Relaxed surfaces of LaZn (Pm-3m)

Miller indices refer to the conventional cell with roughly a = 3.8 Å. A slab's termination, or an adsorbate's site, needn't be the most stable one. Unless it was free, the lattice is the bulk crystal's, which may come from another functional.

A (110) slab (3 La and 3 Zn atoms), relaxed in RPBE:
6
Lattice="3.8123 0 0 0 5.3914 0 0 0 21.0314" pbc="T T F"
Zn 1.906 0 7.939
La 0 2.696 7.921
La 0 0 10.516
Zn 1.906 2.696 10.516
Zn 1.906 0 13.092
La 0 2.696 13.111

A (110) slab with N added as an adsorbate (6 La, 1 N and 6 Zn atoms), relaxed in RPBE with the first 8 atoms held:
13
Lattice="3.8123 5.3914 0 -3.8123 5.3914 0 0 0 21.0314" pbc="T T F"
La 0 2.696 6.671
Zn -1.906 5.391 6.689
Zn 1.906 5.391 6.689
La 0 8.087 6.671
La 0 0 9.266
Zn -1.906 2.696 9.266
Zn 1.906 2.696 9.266
La 0 5.391 9.266
N 0 0 11.693
Zn -1.602 5.391 11.866
Zn 1.602 5.391 11.866
La 0 2.318 11.996
La 0 8.464 11.996

A (110) slab with N added as an adsorbate (6 La, 1 N and 6 Zn atoms), relaxed in RPBE with the first 8 atoms held:
13
Lattice="3.8123 5.3914 0 -3.8123 5.3914 0 0 0 21.0314" pbc="T T F"
La 0 2.696 6.671
Zn -1.906 5.391 6.689
Zn 1.906 5.391 6.689
La 0 8.087 6.671
La 0 0 9.266
Zn -1.906 2.696 9.266
Zn 1.906 2.696 9.266
La 0 5.391 9.266
N 0.023 5.391 11.622
Zn 2.108 5.391 11.808
La -0.28 3.199 12.092
La -0.28 7.583 12.092
Zn -2.882 5.391 12.312

A (110) slab with N added as an adsorbate (6 La, 1 N and 6 Zn atoms), relaxed in RPBE with the first 8 atoms held:
13
Lattice="3.8123 5.3914 0 -3.8123 5.3914 0 0 0 21.0314" pbc="T T F"
La 0 2.696 6.671
Zn -1.906 5.391 6.689
Zn 1.906 5.391 6.689
La 0 8.087 6.671
La 0 0 9.266
Zn -1.906 2.696 9.266
Zn 1.906 2.696 9.266
La 0 5.391 9.266
Zn 1.906 5.228 11.695
Zn -1.906 5.14 12.039
La -0.036 2.585 12.15
La 0.036 7.976 12.15
N -1.906 3.307 12.953

A (110) slab (6 La and 6 Zn atoms), relaxed in RPBE with the first 8 atoms held:
12
Lattice="3.8123 5.3914 0 -3.8123 5.3914 0 0 0 21.0314" pbc="T T F"
La 0 2.696 6.671
Zn -1.906 5.391 6.689
Zn 1.906 5.391 6.689
La 0 8.087 6.671
La 0 0 9.266
Zn -1.906 2.696 9.266
Zn 1.906 2.696 9.266
La 0 5.391 9.266
La 0 2.687 11.847
Zn -1.892 5.391 11.843
Zn 1.892 5.391 11.843
La 0 8.096 11.847
